Relaxed structures from a DFT study of interstitial H near the interface of Hf0.5Zr0.5O2/SiO2 on Si(001)

They can include metastable forms and reference structures, such as a clean host or a free molecule. Learned potentials proposed many of the starting structures, and made any amorphous part.

A periodic cell (H5Hf17O130Si122Zr16, charge +1), relaxed in r2SCAN:
290
Lattice="10.8885 0 0 0 10.8885 0 1.0861 -0.355 38.0228" pbc="T T T"
O 2.86 2.722 0.183
O 8.324 8.118 0.185
Si 9.465 9.276 0.281
Si 4.034 3.845 0.388
Si 2.002 7.042 0.423
Si 4.096 9.381 0.437
Si 1.594 1.733 0.466
Si 7.203 6.982 0.505
Si 7.515 1.804 0.615
Si 9.182 3.581 0.633
Si 2.826 0.044 1.643
Si 0.239 8.152 1.569
Si 8.488 0.018 1.743
Si 5.681 2.77 1.714
Si 8.305 5.393 1.811
Si 3.022 5.466 1.779
Si 5.635 8.198 1.758
Si 0.099 2.77 1.887
Si 4.268 1.367 3.016
Si 9.779 6.798 3.02
Si 1.529 9.53 3.028
Si 1.553 4.159 3.114
Si 7.033 9.573 3.07
Si 9.785 1.296 3.224
Si 6.936 4.112 3.192
Si 4.35 6.814 3.161
Si 5.631 0.023 4.415
Si 2.927 2.737 4.408
Si 2.915 8.195 4.415
Si 8.402 8.169 4.393
Si 8.354 2.711 4.47
Si 0.207 5.497 4.471
Si 0.259 10.84 4.522
Si 5.649 5.473 4.564
Si 1.606 1.374 5.819
Si 6.981 1.368 5.806
Si 4.252 4.085 5.826
Si 9.733 4.096 5.807
Si 7.06 6.842 5.833
Si 1.568 6.851 5.807
Si 4.285 9.545 5.795
Si 9.734 9.502 5.819
Si 8.363 0.003 7.137
Si 2.953 0.023 7.188
Si 0.216 2.733 7.16
Si 5.637 2.735 7.162
Si 2.91 5.476 7.157
Si 8.393 5.455 7.191
Si 0.206 8.165 7.187
Si 5.663 8.194 7.166
Si 4.316 1.386 8.548
Si 9.716 1.366 8.5
Si 1.564 4.121 8.516
Si 6.997 4.088 8.522
Si 4.293 6.813 8.517
Si 1.569 9.534 8.524
Si 7.029 9.554 8.528
Si 9.746 6.815 8.562
Si 5.696 0.032 9.891
Si 11.056 -0.015 9.853
Si 8.347 2.713 9.873
Si 2.957 2.792 9.86
Si 5.648 5.452 9.886
Si 11.1 5.451 9.907
Si 2.95 8.185 9.879
Si 8.369 8.186 9.9
Si 1.563 1.387 11.094
Si 9.683 4.092 11.214
Si 1.585 6.828 11.242
Si 6.989 6.826 11.242
Si 4.353 9.543 11.217
Si 7.028 1.366 11.31
Si 4.318 4.111 11.296
Si 9.706 9.545 11.292
Si 2.969 0.093 12.421
Si 11.059 2.664 12.45
Si 2.965 5.521 12.625
Si 8.342 5.474 12.592
Si 11.11 8.183 12.603
Si 8.33 -0.029 12.721
Si 5.679 2.736 12.68
Si 5.68 8.191 12.65
Si 1.526 4.048 13.727
Si 1.67 9.618 13.768
Si 4.283 1.316 13.952
Si 9.787 1.337 13.95
Si 7.017 4.133 14.043
Si 9.732 6.826 13.956
Si 4.254 6.925 14.064
Si 6.997 9.494 14.177
Si 2.625 2.522 15.074
Si 10.942 5.195 15.091
Si 0.562 0.198 15.184
Si 8.734 2.989 15.201
Si 3.279 8.775 15.238
Si 5.853 5.776 15.322
Si 5.09 10.406 15.269
Si 8.232 7.859 15.476
O 1.572 1.402 15.645
O 9.851 4.097 15.716
O 7.057 6.774 15.799
H 0.849 5.825 16.17
O 3.07 3.354 16.404
O 8.165 2.22 16.531
O 11.195 10.253 16.583
H 5.362 -0.05 16.671
O 5.108 5.41 16.73
O 2.483 8.638 16.704
O 8.898 8.127 16.969
Si 1.279 9.357 17.539
Si 2.589 3.401 17.943
Si 7.856 2.741 18.024
O 6.47 3.572 17.956
O 10.012 5.931 17.986
O 1.062 3.989 18.064
Si 5.297 4.668 18.136
Si 9.776 7.523 18.196
O 11.217 8.254 18.25
O 2.671 1.912 18.548
O 9.221 3.489 18.536
Si 10.5 4.514 18.62
O 3.812 4.225 18.654
O 1.965 10.258 18.701
O 7.468 1.512 18.977
O 5.909 5.616 19.308
Si 2.06 0.774 19.491
O 9 7.748 19.642
O 11.45 1.291 19.879
O 6.662 10.094 19.986
O 10.75 4.78 20.197
Si 7.539 0.561 20.256
O 9.129 0.25 20.464
O 2.935 0.607 20.844
Si 6.366 5.223 20.807
Si 10.396 1.037 21.048
O 7.824 4.596 21.09
Si 9.2 8.015 21.228
Hf 5.999 8.815 21.302
O 5.299 4.163 21.458
O 6.344 6.686 21.533
O 7.083 1.238 21.647
O 10.374 8.982 21.587
O 3.275 5.77 21.707
Zr 9.734 4.489 21.791
O 10.029 2.417 21.899
O 4.154 8.255 21.959
O 7.852 8.593 22.048
O 9.35 6.62 22.105
O 2.845 3.166 22.168
Si 3.906 4.369 22.214
O 1.56 7.698 22.182
O 11.08 0.307 22.334
Si 3.026 7.19 22.415
O 5.404 10.29 22.575
Hf 3.142 1.054 22.734
O 11.307 4.82 23.146
Zr 0.695 9.245 23.135
Zr 7.585 6.629 23.346
O 2.597 10.003 23.321
Hf 6.577 0.867 23.52
O 4.879 1.945 23.562
O 1.619 1.825 23.763
Hf 10.447 1.562 23.937
O 3.861 4.576 23.884
O 6.464 5 23.876
O 8.415 1.957 24.035
O 8.864 4.864 23.958
O 3.339 7.194 24.09
O 5.879 7.598 24.106
Zr 4.455 9.2 24.148
Hf 1.849 3.844 24.165
O 11.473 7.844 24.709
Zr 10.436 6.025 24.755
O 8.726 7.445 24.825
O 10.638 10.649 24.761
O 6.322 10.13 24.858
Hf 5.039 5.926 25.032
O 3.806 0.302 25.149
Zr 7.53 3.609 25.057
O 10.99 3.095 25.264
O 1.398 5.481 25.482
O 6.552 1.669 25.562
Zr 4.516 2.243 25.714
O 2.686 3.045 25.923
O 5.593 4.025 26.017
Hf 2.153 7.326 26.037
O 3.726 8.757 26.081
O 6.704 6.291 26.384
O 8.69 9.717 26.539
O 3.763 6.039 26.561
O 9.796 5.991 26.657
Zr 6.936 10.62 26.705
Hf 8.33 7.557 26.824
Hf 10.582 10.457 26.806
O 1.48 0.802 26.876
O 1.288 9.136 26.907
O 8.014 3.758 26.958
Zr 3.049 10.479 26.955
O 9.953 1.478 27.077
Hf 0.946 2.744 27.145
O 4.578 1.055 27.478
O 6.526 8.854 27.61
Zr 6.506 4.951 27.961
O 1.884 6.895 28.082
O 9.963 7.911 28.109
O 7.302 1.116 28.195
O 2.249 3.8 28.347
O 10.422 3.917 28.27
Hf 8.911 2.518 28.419
O 4.898 3.724 28.601
Zr 3.368 5.53 28.558
O 8.039 6.173 28.625
Hf 9.975 5.867 28.831
O 5.212 6.47 28.919
O 2.752 9.732 28.947
O 10.619 10.338 28.918
Zr 11.707 8.511 29.042
Zr 5.66 1.885 29.146
O 0.984 1.842 29.424
O 7.324 3.459 29.427
Hf 5.766 8.401 29.444
O 5.297 10.511 29.704
Hf 2.277 3.091 30.244
O 11.074 6.938 30.204
O 9.289 1.882 30.319
O 3.843 1.643 30.385
O 2.777 5.181 30.425
O 7.368 8.286 30.446
Hf 3.527 10.271 30.648
Zr 10.895 0.476 30.664
O 9.575 4.679 30.823
O 4.4 8.487 30.992
O 0.972 9.352 30.967
O 5.99 2.363 31.228
Zr 7.974 3.237 31.457
O 1.919 0.786 31.744
O 1.052 3.679 31.755
Si 4.542 2.23 31.878
Si 7.71 8.437 32.022
O 3.578 3.463 32.065
Si 10.591 4.529 32.067
O 7.057 4.891 32.163
Hf 11.177 7.877 32.243
O 9.182 7.888 32.253
O 9.859 0.097 32.356
O 2.426 7.231 32.391
O 7.442 9.978 32.435
Zr 2.568 5.212 32.603
O 11.248 5.839 32.721
O 7.845 1.755 32.769
O 6.514 7.582 32.821
O 3.191 9.795 32.862
Si 8.403 0.264 33.047
O 4.219 1.093 32.959
O 4.734 5.959 33.044
Si 2.701 0.421 33.136
Hf 4.094 7.957 33.114
O 9.777 3.624 33.171
Si 6.386 5.927 33.184
H 6.454 3.222 33.916
O 11.199 8.75 34.016
O 5.544 3.496 34.092
O 1.938 0.784 34.464
O 2.433 5.224 34.546
O 7.231 5.851 34.573
O 8.269 0.088 34.665
Si 9.999 3.464 34.841
O 3.453 7.609 34.948
O 11.527 2.906 35.16
O 8.786 2.54 35.347
O 9.272 7.495 35.315
O 3.503 2.593 35.407
O 9.662 4.942 35.384
Si 10.76 8.179 35.462
O 6.212 1.602 35.619
Si 1.978 1.993 35.566
Si 5.121 2.843 35.553
Si 8.507 6.089 35.571
Si 2.446 6.474 35.584
Si 7.823 1.263 35.689
O 11.834 7.024 35.82
O 10.811 9.257 36.699
O 5.451 3.816 36.813
O 1.884 1.308 37.022
O 2.852 5.889 37.036
O 7.868 6.026 37.056
O 8.17 0.807 37.179
H 5.819 9.597 37.241
H 10.742 3.624 37.313
O 4.105 7.883 37.981

A periodic cell (H5Hf17O130Si122Zr16, charge +1), relaxed in r2SCAN:
290
Lattice="10.8885 0 0 0 10.8885 0 1.0861 -0.355 38.0228" pbc="T T T"
O 2.906 2.752 0.058
O 8.344 8.103 0.158
Si 4.066 3.894 0.259
Si 9.476 9.278 0.255
Si 1.645 1.758 0.401
Si 2.022 7.068 0.374
Si 4.133 9.394 0.401
Si 7.538 1.817 0.565
Si 9.216 3.597 0.596
Si 7.241 6.982 0.57
Si 0.269 8.175 1.536
Si 2.866 0.071 1.596
Si 5.705 2.813 1.636
Si 8.511 0.036 1.706
Si 3.055 5.485 1.71
Si 0.149 2.788 1.836
Si 8.361 5.39 1.828
Si 5.654 8.222 1.755
Si 4.304 1.404 2.962
Si 9.828 6.821 3.008
Si 1.562 9.558 2.989
Si 1.595 4.177 3.068
Si 4.37 6.817 3.13
Si 7.067 9.596 3.051
Si 9.824 1.314 3.176
Si 6.954 4.117 3.165
Si 5.66 0.054 4.38
Si 8.384 2.718 4.434
Si 2.961 2.756 4.372
Si 0.255 5.511 4.444
Si 2.94 8.21 4.381
Si 8.435 8.187 4.373
Si 0.289 -0.029 4.488
Si 5.675 5.485 4.538
Si 1.638 1.392 5.787
Si 7.015 1.381 5.783
Si 4.28 4.098 5.803
Si 9.764 4.109 5.771
Si 1.603 6.868 5.787
Si 7.088 6.856 5.806
Si 9.768 9.521 5.795
Si 4.314 9.564 5.758
Si 8.392 0.014 7.117
Si 0.244 2.747 7.132
Si 5.668 2.748 7.139
Si 2.941 5.49 7.138
Si 5.69 8.212 7.137
Si 2.981 0.036 7.159
Si 8.423 5.467 7.162
Si 0.235 8.179 7.165
Si 4.344 1.397 8.525
Si 9.746 1.38 8.479
Si 1.59 4.134 8.495
Si 7.029 4.101 8.5
Si 4.324 6.828 8.495
Si 9.773 6.826 8.539
Si 1.599 9.548 8.502
Si 7.056 9.565 8.508
Si 11.084 -0.003 9.834
Si 2.983 2.801 9.84
Si 5.721 0.042 9.873
Si 8.375 2.724 9.856
Si 5.677 5.464 9.866
Si 11.125 5.46 9.889
Si 2.978 8.197 9.86
Si 8.395 8.193 9.882
Si 1.589 1.398 11.08
Si 9.71 4.101 11.203
Si 1.611 6.838 11.224
Si 7.017 6.833 11.231
Si 4.38 9.553 11.202
Si 7.054 1.376 11.293
Si 4.345 4.122 11.278
Si 9.733 9.554 11.274
Si 2.992 0.101 12.409
Si 11.085 2.672 12.442
Si 2.99 5.53 12.611
Si 8.365 5.476 12.586
Si 5.705 8.199 12.638
Si 11.135 8.189 12.587
Si 8.354 -0.022 12.705
Si 5.704 2.745 12.666
Si 1.554 4.056 13.72
Si 1.693 9.623 13.755
Si 4.306 1.326 13.94
Si 9.809 1.341 13.94
Si 9.757 6.831 13.944
Si 7.038 4.136 14.042
Si 4.277 6.935 14.053
Si 7.024 9.499 14.164
Si 2.648 2.53 15.073
Si 10.964 5.198 15.085
Si 0.582 0.199 15.176
Si 8.753 2.985 15.205
Si 3.301 8.786 15.232
Si 5.87 5.783 15.322
Si 5.116 10.415 15.254
Si 8.259 7.864 15.468
O 1.593 1.404 15.623
O 9.872 4.098 15.698
O 7.08 6.781 15.78
H 0.87 5.828 16.163
O 3.083 3.345 16.412
O 8.197 2.21 16.535
O 11.221 10.26 16.576
H 5.392 -0.039 16.654
O 5.12 5.432 16.728
O 2.508 8.656 16.697
O 8.927 8.127 16.956
Si 1.304 9.37 17.544
O 6.491 3.586 17.905
Si 7.871 2.746 18.026
Si 2.604 3.398 17.955
O 10.039 5.935 17.979
O 1.079 3.993 18.068
Si 5.318 4.674 18.131
Si 9.8 7.526 18.194
O 11.24 8.26 18.239
O 9.236 3.498 18.527
O 2.682 1.916 18.573
O 3.834 4.227 18.646
Si 10.517 4.521 18.631
O 1.989 10.268 18.705
O 7.455 1.542 18.996
O 5.936 5.604 19.308
Si 2.077 0.774 19.523
O 9.015 7.752 19.63
O 0.572 1.278 19.897
O 6.654 10.111 19.994
O 10.758 4.787 20.204
Si 7.531 0.577 20.273
O 9.124 0.268 20.456
Si 6.379 5.227 20.818
O 2.944 0.607 20.877
Si 10.393 1.041 21.059
O 7.836 4.597 21.097
Si 9.214 8.023 21.219
Hf 6.002 8.827 21.315
O 5.302 4.174 21.465
O 6.357 6.698 21.527
O 10.397 8.985 21.558
O 7.082 1.238 21.672
O 3.277 5.772 21.703
Zr 9.746 4.496 21.809
O 10.038 2.429 21.898
O 4.152 8.257 21.949
O 7.869 8.607 22.038
O 9.36 6.631 22.101
O 2.862 3.16 22.188
Si 3.908 4.375 22.223
O 1.555 7.688 22.19
O 11.047 0.304 22.355
Si 3.026 7.191 22.415
O 5.42 10.289 22.601
Hf 3.152 1.06 22.781
Zr 0.693 9.242 23.136
O 11.316 4.814 23.169
Zr 7.596 6.653 23.349
O 2.587 9.991 23.306
Hf 6.591 0.869 23.558
O 4.899 1.949 23.603
O 1.607 1.831 23.766
O 3.856 4.595 23.887
O 6.471 5.026 23.858
Hf 10.443 1.566 23.954
O 8.42 1.986 24.029
O 8.871 4.886 23.96
O 3.343 7.2 24.092
O 5.883 7.621 24.097
Hf 1.86 3.839 24.2
Zr 4.444 9.207 24.153
O 11.483 7.847 24.719
Zr 10.441 6.035 24.769
O 8.73 7.472 24.831
O 10.631 10.653 24.781
O 6.255 10.161 24.923
Hf 5.04 5.939 25.021
O 3.721 0.333 25.124
Zr 7.53 3.629 25.055
O 10.993 3.088 25.289
O 1.399 5.481 25.506
O 6.586 1.69 25.576
Zr 4.544 2.221 25.767
O 2.703 3.029 25.951
O 5.598 4.04 25.978
Hf 2.154 7.324 26.056
O 3.715 8.765 26.083
O 6.704 6.291 26.369
O 3.774 6.043 26.569
O 8.635 9.754 26.577
O 9.787 6 26.657
Zr 6.835 -0.244 26.799
Hf 8.306 7.59 26.828
Hf 10.538 10.451 26.82
O 1.464 0.793 26.924
O 1.271 9.127 26.931
O 7.998 3.752 26.974
Zr 3.035 10.477 26.958
O 9.935 1.478 27.11
Hf 0.923 2.731 27.18
O 4.719 0.895 27.41
O 6.535 8.803 27.644
Zr 6.491 4.933 27.93
O 1.874 6.863 28.101
O 9.954 7.922 28.111
O 7.287 1.14 28.244
O 10.394 3.925 28.264
Hf 8.878 2.516 28.447
O 2.233 3.753 28.394
O 4.894 3.655 28.489
Zr 3.342 5.467 28.549
O 8.02 6.171 28.608
Hf 9.952 5.864 28.809
O 5.195 6.405 28.93
O 10.603 10.335 28.928
Zr 11.707 8.514 29.044
O 2.786 9.684 28.958
Zr 5.603 1.887 29.249
O 0.89 1.86 29.438
O 7.282 3.464 29.481
Hf 5.768 8.32 29.463
O 5.413 10.456 29.73
O 3.728 1.491 29.969
O 11.062 6.926 30.207
Hf 2.338 2.939 30.272
O 9.233 1.879 30.36
O 2.904 5.082 30.461
O 7.334 8.115 30.515
Hf 3.612 10.355 30.591
Zr 10.872 0.478 30.66
O 9.512 4.667 30.806
O 4.43 8.465 31.013
O 0.899 9.36 30.975
O 5.818 2.556 31.332
Zr 7.916 3.206 31.473
O 1.958 0.865 31.683
O 1.019 3.678 31.707
Si 10.546 4.496 32.02
Si 7.708 8.377 32.056
O 3.455 3.346 32.183
Hf 11.152 7.856 32.202
O 7.166 4.945 32.302
O 2.358 7.209 32.34
O 9.171 7.832 32.31
O 9.852 0.091 32.381
O 7.44 9.923 32.41
Zr 2.461 5.156 32.539
Si 4.809 2.598 32.606
O 7.756 1.675 32.714
O 11.191 5.798 32.715
O 3.186 9.842 32.787
Si 8.378 0.224 33.019
O 4.27 1.108 32.994
O 4.704 5.947 33.024
O 6.564 7.563 32.977
Hf 3.99 7.977 33.039
Si 2.743 0.487 33.072
O 9.754 3.56 33.132
Si 6.313 5.941 33.158
O 5.428 3.327 33.939
O 11.189 8.724 34.001
O 1.918 0.779 34.395
O 2.421 5.206 34.512
O 8.225 0.059 34.645
Si 9.969 3.402 34.782
O 7.013 5.778 34.807
O 3.384 7.621 34.906
O 11.485 2.867 35.149
O 8.744 2.523 35.321
O 9.62 4.901 35.316
O 9.233 7.477 35.309
O 3.464 2.559 35.401
Si 10.758 8.165 35.434
Si 1.943 1.949 35.526
Si 5.085 2.79 35.459
H 6.436 5.339 35.475
Si 2.413 6.459 35.535
O 6.17 1.573 35.634
Si 7.787 1.24 35.655
Si 8.58 6.068 35.667
O 11.782 6.971 35.809
O 5.463 3.885 36.634
O 10.8 9.242 36.668
O 1.879 1.273 36.992
O 2.858 5.909 36.995
O 8.167 0.802 37.147
O 7.903 5.964 37.117
H 5.875 9.596 37.209
H 10.757 3.69 37.284
O 4.147 7.893 37.936

A periodic cell (H5Hf17O130Si122Zr16, charge +1), relaxed in r2SCAN:
290
Lattice="10.8885 0 0 0 10.8885 0 1.0861 -0.355 38.0228" pbc="T T T"
O 2.887 2.722 0.11
O 8.333 8.107 0.182
Si 4.063 3.848 0.29
Si 9.475 9.265 0.271
Si 1.623 1.733 0.427
Si 2.026 7.056 0.39
Si 4.126 9.388 0.428
Si 7.216 6.972 0.514
Si 9.204 3.578 0.632
Si 7.541 1.8 0.662
Si 2.851 0.053 1.625
Si 0.262 8.153 1.551
Si 5.689 2.79 1.69
Si 3.056 5.463 1.721
Si 8.521 0.006 1.757
Si 8.331 5.392 1.812
Si 5.655 8.201 1.758
Si 0.136 2.767 1.864
Si 4.287 1.379 2.999
Si 9.807 6.801 3.011
Si 1.551 9.536 3.011
Si 1.59 4.163 3.082
Si 4.366 6.805 3.139
Si 7.055 9.57 3.073
Si 9.823 1.298 3.217
Si 6.952 4.116 3.183
Si 5.651 0.031 4.403
Si 2.949 2.744 4.396
Si 2.934 8.192 4.396
Si 8.427 8.167 4.391
Si 8.376 2.71 4.455
Si 0.24 5.496 4.451
Si 0.288 10.84 4.517
Si 5.667 5.477 4.555
Si 1.631 1.379 5.812
Si 7.004 1.37 5.798
Si 4.273 4.088 5.819
Si 9.758 4.098 5.79
Si 7.08 6.843 5.827
Si 1.59 6.852 5.797
Si 4.305 9.546 5.779
Si 9.757 9.504 5.813
Si 8.383 0.004 7.131
Si 2.975 0.023 7.179
Si 0.235 2.736 7.151
Si 5.659 2.737 7.155
Si 2.931 5.479 7.151
Si 8.416 5.455 7.181
Si 0.227 8.165 7.18
Si 5.682 8.199 7.157
Si 4.337 1.387 8.542
Si 9.736 1.369 8.495
Si 1.582 4.124 8.511
Si 7.02 4.09 8.516
Si 4.314 6.817 8.51
Si 1.589 9.536 8.517
Si 7.047 9.556 8.523
Si 9.765 6.816 8.555
Si 11.076 -0.013 9.848
Si 5.715 0.035 9.888
Si 8.366 2.715 9.871
Si 2.975 2.792 9.855
Si 5.668 5.454 9.88
Si 11.117 5.452 9.904
Si 2.969 8.188 9.875
Si 8.387 8.186 9.896
Si 1.58 1.389 11.093
Si 9.701 4.094 11.215
Si 1.602 6.831 11.238
Si 7.007 6.826 11.242
Si 4.37 9.546 11.215
Si 7.046 1.369 11.308
Si 4.336 4.114 11.292
Si 9.724 9.547 11.288
Si 2.985 0.095 12.423
Si 11.076 2.665 12.452
Si 2.982 5.524 12.623
Si 8.357 5.472 12.596
Si 5.696 8.194 12.648
Si 11.127 8.184 12.601
Si 8.347 -0.027 12.719
Si 5.696 2.739 12.68
Si 1.544 4.051 13.729
Si 1.684 9.619 13.77
Si 4.297 1.321 13.953
Si 9.801 1.338 13.952
Si 9.748 6.827 13.956
Si 7.029 4.135 14.052
Si 4.268 6.932 14.063
Si 7.013 9.495 14.174
Si 2.639 2.526 15.081
Si 10.956 5.196 15.094
Si 0.575 0.199 15.187
Si 8.746 2.986 15.212
Si 3.293 8.782 15.244
Si 5.862 5.783 15.328
Si 5.107 10.41 15.267
Si 8.248 7.862 15.476
O 1.586 1.403 15.641
O 9.866 4.097 15.714
O 7.073 6.777 15.797
H 0.864 5.825 16.172
O 3.075 3.35 16.417
O 8.186 2.217 16.545
O 11.211 10.26 16.589
H 5.383 -0.045 16.668
O 5.105 5.435 16.733
O 2.5 8.654 16.712
O 8.916 8.134 16.965
Si 1.294 9.368 17.552
O 6.487 3.602 17.923
Si 7.862 2.756 18.031
Si 2.596 3.404 17.958
O 10.025 5.94 17.985
O 1.071 3.998 18.078
Si 5.305 4.684 18.136
Si 9.789 7.531 18.199
O 11.231 8.262 18.253
O 9.228 3.501 18.543
O 2.673 1.92 18.575
Si 10.508 4.527 18.633
O 3.824 4.231 18.656
O 1.977 10.269 18.716
O 7.442 1.551 19
O 5.916 5.623 19.313
Si 2.064 0.781 19.521
O 9.004 7.758 19.638
O 11.448 1.289 19.896
O 6.642 10.122 19.999
O 10.749 4.8 20.208
Si 7.519 0.588 20.274
O 9.112 0.278 20.464
Si 6.362 5.243 20.819
O 2.929 0.62 20.879
Si 10.382 1.055 21.059
O 7.821 4.617 21.102
Si 9.201 8.036 21.224
Hf 5.987 8.839 21.316
O 5.289 4.187 21.467
O 6.338 6.71 21.534
O 10.379 9.002 21.57
O 7.069 1.254 21.671
O 3.263 5.79 21.706
Zr 9.731 4.511 21.804
O 10.025 2.443 21.899
O 4.136 8.275 21.955
O 7.853 8.616 22.041
O 9.351 6.646 22.111
O 2.844 3.18 22.186
Si 3.894 4.392 22.221
O 1.54 7.703 22.198
O 11.04 0.322 22.356
Si 3.012 7.209 22.419
O 5.409 10.302 22.603
Hf 3.132 1.077 22.776
Zr 0.68 9.262 23.14
O 11.301 4.835 23.166
O 2.576 10.01 23.311
Zr 7.58 6.667 23.351
Hf 6.576 0.887 23.553
O 4.879 1.962 23.6
O 1.592 1.852 23.768
O 3.844 4.609 23.887
O 6.456 5.038 23.864
Hf 10.429 1.585 23.951
O 8.407 2.005 24.031
O 8.856 4.905 23.968
O 3.33 7.216 24.097
O 5.868 7.637 24.101
Hf 1.845 3.861 24.193
Zr 4.43 9.225 24.156
O 11.471 7.873 24.727
O 10.622 -0.213 24.784
Zr 10.43 6.062 24.758
O 8.718 7.497 24.827
O 6.243 10.182 24.922
Hf 5.023 5.956 25.021
O 3.704 0.351 25.135
Zr 7.52 3.648 25.059
O 10.977 3.111 25.285
O 1.385 5.503 25.502
O 6.569 1.712 25.571
Zr 4.526 2.241 25.756
O 2.687 3.052 25.945
O 5.585 4.06 25.989
Hf 2.141 7.344 26.063
O 3.701 8.785 26.09
O 6.697 6.314 26.363
O 3.76 6.061 26.572
O 8.622 9.783 26.576
O 9.778 6.027 26.651
Zr 6.823 -0.215 26.791
Hf 8.294 7.62 26.82
Hf 10.53 10.467 26.822
O 1.453 0.82 26.938
O 1.264 9.154 26.939
O 7.988 3.764 26.982
Zr 3.022 10.497 26.969
O 9.925 1.5 27.105
Hf 0.911 2.758 27.166
O 4.707 0.925 27.41
O 6.511 8.831 27.623
Zr 6.478 4.969 27.925
O 1.861 6.886 28.106
O 9.95 7.957 28.095
O 7.274 1.177 28.241
O 10.38 3.949 28.27
Hf 8.877 2.529 28.441
O 2.225 3.765 28.387
O 4.895 3.686 28.516
Zr 3.331 5.489 28.558
O 8.016 6.204 28.606
Hf 9.951 5.899 28.788
O 5.189 6.432 28.926
O 10.585 10.37 28.931
O 2.748 9.726 28.982
Zr 11.687 8.54 29.061
Zr 5.58 1.895 29.242
O 0.841 1.897 29.46
O 7.294 3.533 29.478
Hf 5.767 8.352 29.453
O 5.403 10.493 29.717
O 3.707 1.523 29.965
O 11.047 6.941 30.2
Hf 2.316 2.972 30.273
O 9.164 1.888 30.39
O 2.866 5.094 30.453
O 7.369 8.23 30.465
Hf 3.612 10.377 30.604
Zr 10.861 0.504 30.663
O 9.523 4.679 30.839
O 4.423 8.493 30.984
O 11.71 9.38 30.994
O 5.864 2.485 31.343
Zr 7.911 3.337 31.402
O 1.939 0.858 31.676
O 1.024 3.673 31.747
Si 7.701 8.392 32.03
O 3.481 3.375 32.149
Si 10.556 4.493 32.066
O 7.053 4.968 32.165
Hf 11.148 7.854 32.234
O 2.375 7.214 32.331
O 9.155 7.828 32.297
O 7.498 9.949 32.436
O 9.892 0.215 32.459
Si 4.791 2.581 32.569
Zr 2.487 5.181 32.568
O 11.201 5.806 32.733
O 3.169 9.825 32.776
O 4.245 1.087 32.929
O 7.746 1.671 32.852
O 6.489 7.613 32.866
Hf 4.036 7.959 33.04
Si 8.457 0.16 33.124
Si 2.717 0.463 33.068
O 4.722 5.949 33.06
O 9.735 3.574 33.166
Si 6.362 5.968 33.209
H 7.029 1.883 33.474
O 5.495 3.223 33.904
O 11.159 8.729 34.013
O 1.921 0.783 34.397
O 2.436 5.216 34.524
O 7.181 5.829 34.606
O 8.266 0.013 34.726
Si 9.994 3.428 34.833
O 3.397 7.639 34.894
O 11.529 2.894 35.148
O 9.249 7.458 35.325
O 3.513 2.527 35.378
O 8.825 2.451 35.355
O 9.616 4.892 35.381
Si 1.971 1.955 35.531
Si 5.136 2.769 35.468
Si 2.438 6.478 35.547
Si 10.739 8.147 35.456
O 6.252 1.546 35.581
Si 8.479 6.056 35.583
Si 7.857 1.206 35.755
O 11.812 6.989 35.806
O 5.484 3.782 36.687
O 10.801 9.236 36.685
O 1.892 1.277 36.992
O 2.877 5.913 36.999
O 7.862 5.997 37.078
O 8.17 0.766 37.241
H 5.86 9.604 37.236
H 10.741 3.608 37.301
O 4.132 7.898 37.961
